Relaxed structures: Fm-3m NaCl(100) on Pa-3 PtP2(110)

6 cells of NaCl(100) on 2 of PtP2(110), with [011] along [1-10]; the film is strained by +2.9% and −3.0% in the plane and +0.2% along its normal. The learned potential PET-MAD placed the film on the substrate, for up to three pairs of terminations. DFT then relaxed up to 6 Å on each side of the interface, with the rest of the substrate held and the rest of the film rigid, and the same atoms of each slab alone.

The interface (42 Cl, 42 Na, 88 P and 44 Pt atoms), relaxed in r2SCAN+rVV10:
216
Lattice="0 8.0792 0 -11.4257 0 0 0 0 56" pbc="T T F"
P -7.868 0.915 7.498
P -2.155 0.915 7.498
P -9.217 4.768 8.21
P -3.504 4.768 8.21
P -7.837 3.023 8.44
P -2.124 3.023 8.44
Pt -5.82 0.213 8.465
Pt -0.107 0.213 8.465
Pt -11.379 3.969 8.497
Pt -5.666 3.969 8.497
P -9.229 0.078 9.101
P -3.516 0.078 9.101
P -6.346 6.109 9.274
P -0.633 6.109 9.274
Pt -8.551 6.041 10.228
Pt -2.838 6.041 10.228
P -6.367 1.165 10.449
P -0.654 1.165 10.449
P -10.765 2.872 10.379
P -5.052 2.872 10.379
Pt -8.584 2.008 10.476
Pt -2.871 2.008 10.476
P -10.809 6.07 11.118
P -5.096 6.07 11.118
P -7.946 4.07 11.466
P -2.233 4.07 11.466
Pt -5.715 4.056 12.341
Pt -0.002 4.056 12.341
P -7.949 7.157 12.326
P -2.236 7.157 12.326
P -9.209 0.841 12.401
P -3.496 0.841 12.401
Pt -5.714 8.055 12.367
Pt -0.001 8.055 12.367
P -9.197 4.04 13.244
P -3.484 4.04 13.244
P -6.341 2.02 13.487
P -0.628 2.02 13.487
Pt -8.569 2.02 14.375
Pt -2.856 2.02 14.375
P -6.341 5.171 14.375
P -0.628 5.171 14.375
Pt -8.569 6.059 14.375
Pt -2.856 6.059 14.375
P -10.798 6.947 14.375
P -5.085 6.947 14.375
P -10.798 2.02 15.263
P -5.085 2.02 15.263
P -7.941 0 15.507
P -2.228 0 15.507
Pt -5.713 0 16.395
Pt 0 0 16.395
P -7.941 3.152 16.395
P -2.228 3.152 16.395
Pt -5.713 4.04 16.395
Pt 0 4.04 16.395
P -9.197 4.928 16.395
P -3.484 4.928 16.395
P -9.197 0 17.283
P -3.484 0 17.283
P -6.341 6.059 17.527
P -0.628 6.059 17.527
P -6.341 1.132 18.415
P -0.628 1.132 18.415
Pt -8.569 2.02 18.415
Pt -2.856 2.02 18.415
P -10.798 2.908 18.415
P -5.085 2.908 18.415
Pt -8.569 6.059 18.415
Pt -2.856 6.059 18.415
P -10.798 6.059 19.303
P -5.085 6.059 19.303
P -7.941 4.04 19.547
P -2.228 4.04 19.547
Pt -5.713 0 20.435
Pt 0 0 20.435
P -9.197 0.888 20.435
P -3.484 0.888 20.435
Pt -5.713 4.04 20.435
Pt 0 4.04 20.435
P -7.941 7.191 20.435
P -2.228 7.191 20.435
P -9.197 4.04 21.323
P -3.484 4.04 21.323
P -6.341 2.02 21.566
P -0.628 2.02 21.566
Pt -8.569 2.02 22.455
Pt -2.856 2.02 22.455
P -6.341 5.171 22.455
P -0.628 5.171 22.455
Pt -8.569 6.059 22.455
Pt -2.856 6.059 22.455
P -10.798 6.947 22.455
P -5.085 6.947 22.455
P -10.798 2.02 23.343
P -5.085 2.02 23.343
P -7.941 0 23.586
P -2.228 0 23.586
P -7.932 3.184 24.434
P -2.229 3.19 24.425
Pt -5.716 4.064 24.479
Pt -0.004 4.06 24.471
P -9.188 4.958 24.514
P -3.483 4.964 24.507
Pt -11.419 8.054 24.487
Pt -5.711 8.06 24.49
P -9.192 8.039 25.364
P -3.489 8.048 25.358
P -6.327 6.052 25.716
P -0.614 6.053 25.713
Pt -8.565 2.012 26.376
Pt -2.864 2.021 26.361
P -10.786 2.849 26.373
P -5.085 2.898 26.436
P -6.373 1.164 26.472
P -0.678 1.152 26.46
Pt -8.576 6.073 26.601
Pt -2.869 6.085 26.585
P -10.763 6.012 27.56
P -5.048 6.045 27.56
P -7.905 3.95 27.73
P -2.184 3.967 27.672
Pt -5.729 0.087 28.35
Pt -0.02 0.052 28.324
Pt -11.327 3.815 28.341
P -9.269 0.989 28.386
P -3.542 1.005 28.38
Pt -5.584 3.833 28.442
P -7.889 7.33 28.649
P -2.187 7.324 28.643
P -9.224 3.086 29.329
P -3.429 3.098 29.307
Cl -5.943 4.636 30.916
Na -3.731 6.867 31.519
Cl -5.746 0.736 31.638
Na -7.746 6.837 31.617
Na -7.772 2.756 31.828
Cl -9.636 0.758 31.903
Cl -1.921 0.838 31.912
Na -0.026 2.846 31.936
Cl -1.933 4.851 31.927
Na -0.099 6.867 31.908
Na -3.833 2.787 32.017
Cl -9.628 4.942 32.037
Na -5.766 0.744 34.534
Cl -3.895 6.81 34.532
Na -9.571 0.766 34.628
Na -1.961 0.769 34.635
Cl -7.625 2.811 34.59
Na -1.936 4.841 34.642
Cl -7.631 6.828 34.58
Cl -3.907 2.82 34.671
Cl -0.052 2.799 34.697
Na -9.585 4.844 34.682
Na -5.779 4.842 34.712
Cl -0.065 6.863 34.712
Cl -9.575 0.782 37.427
Cl -5.766 0.782 37.427
Cl -1.958 0.782 37.427
Na -7.671 2.802 37.427
Na -3.862 2.802 37.427
Na -0.053 2.802 37.427
Cl -9.575 4.822 37.427
Cl -5.766 4.822 37.427
Cl -1.958 4.822 37.427
Na -7.671 6.841 37.427
Na -3.862 6.841 37.427
Na -0.053 6.841 37.427
Na -9.575 0.782 40.208
Na -5.766 0.782 40.208
Na -1.958 0.782 40.208
Cl -7.671 2.802 40.208
Cl -3.862 2.802 40.208
Cl -0.053 2.802 40.208
Na -9.575 4.822 40.208
Na -5.766 4.822 40.208
Na -1.958 4.822 40.208
Cl -7.671 6.841 40.208
Cl -3.862 6.841 40.208
Cl -0.053 6.841 40.208
Cl -9.575 0.782 42.989
Cl -5.766 0.782 42.989
Cl -1.958 0.782 42.989
Na -7.671 2.802 42.989
Na -3.862 2.802 42.989
Na -0.053 2.802 42.989
Cl -9.575 4.822 42.989
Cl -5.766 4.822 42.989
Cl -1.958 4.822 42.989
Na -7.671 6.841 42.989
Na -3.862 6.841 42.989
Na -0.053 6.841 42.989
Na -9.563 0.786 45.787
Na -5.755 0.786 45.787
Na -1.946 0.786 45.787
Cl -7.668 2.801 45.757
Cl -3.859 2.801 45.757
Cl -0.051 2.801 45.757
Na -9.563 4.826 45.787
Na -5.755 4.826 45.787
Na -1.946 4.826 45.787
Cl -7.668 6.84 45.757
Cl -3.859 6.84 45.757
Cl -0.051 6.84 45.757
Na -7.667 2.8 48.495
Na -3.858 2.8 48.495
Na -0.05 2.8 48.495
Na -7.667 6.839 48.495
Na -3.858 6.839 48.495
Na -0.05 6.839 48.495
Cl -9.572 0.778 48.602
Cl -5.763 0.778 48.602
Cl -1.955 0.778 48.602
Cl -9.572 4.818 48.602
Cl -5.763 4.818 48.602
Cl -1.955 4.818 48.602

The strained slab of Fm-3m NaCl(100) alone (42 Cl and 42 Na atoms), relaxed in r2SCAN+rVV10:
84
Lattice="0 8.0792 0 -11.4257 0 0 0 0 30.24" pbc="T T F"
Cl -9.557 0.761 6.733
Cl -5.747 0.755 6.729
Cl -1.94 0.762 6.735
Cl -9.558 4.8 6.734
Cl -5.747 4.795 6.73
Cl -1.94 4.802 6.733
Na -7.653 2.777 6.838
Na -3.841 2.778 6.843
Na -0.035 2.782 6.839
Na -7.65 6.817 6.835
Na -3.846 6.82 6.832
Na -0.037 6.821 6.843
Na -9.557 0.764 9.533
Na -5.75 0.761 9.535
Na -1.942 0.762 9.537
Na -9.558 4.801 9.534
Na -5.751 4.804 9.538
Na -1.94 4.803 9.533
Cl -7.654 2.782 9.569
Cl -3.846 2.783 9.57
Cl -0.037 2.783 9.571
Cl -7.654 6.823 9.569
Cl -3.847 6.822 9.567
Cl -0.037 6.823 9.571
Cl -9.559 0.766 12.337
Cl -5.751 0.766 12.337
Cl -1.942 0.766 12.337
Na -7.655 2.786 12.337
Na -3.847 2.786 12.337
Na -0.038 2.786 12.337
Cl -9.559 4.806 12.337
Cl -5.751 4.806 12.337
Cl -1.942 4.806 12.337
Na -7.655 6.825 12.337
Na -3.847 6.825 12.337
Na -0.038 6.825 12.337
Na -9.559 0.766 15.118
Na -5.751 0.766 15.118
Na -1.942 0.766 15.118
Cl -7.655 2.786 15.118
Cl -3.847 2.786 15.118
Cl -0.038 2.786 15.118
Na -9.559 4.806 15.118
Na -5.751 4.806 15.118
Na -1.942 4.806 15.118
Cl -7.655 6.825 15.118
Cl -3.847 6.825 15.118
Cl -0.038 6.825 15.118
Cl -9.559 0.766 17.899
Cl -5.751 0.766 17.899
Cl -1.942 0.766 17.899
Na -7.655 2.786 17.899
Na -3.847 2.786 17.899
Na -0.038 2.786 17.899
Cl -9.559 4.806 17.899
Cl -5.751 4.806 17.899
Cl -1.942 4.806 17.899
Na -7.655 6.825 17.899
Na -3.847 6.825 17.899
Na -0.038 6.825 17.899
Na -9.548 0.77 20.696
Na -5.739 0.77 20.696
Na -1.931 0.77 20.696
Cl -7.652 2.784 20.666
Cl -3.843 2.784 20.666
Cl -0.035 2.784 20.666
Na -9.548 4.809 20.696
Na -5.739 4.809 20.696
Na -1.931 4.809 20.696
Cl -7.652 6.824 20.666
Cl -3.843 6.824 20.666
Cl -0.035 6.824 20.666
Na -7.651 2.784 23.404
Na -3.843 2.784 23.404
Na -0.034 2.784 23.404
Na -7.651 6.823 23.404
Na -3.843 6.823 23.404
Na -0.034 6.823 23.404
Cl -9.556 0.762 23.511
Cl -5.748 0.762 23.511
Cl -1.939 0.762 23.511
Cl -9.556 4.802 23.511
Cl -5.748 4.802 23.511
Cl -1.939 4.802 23.511
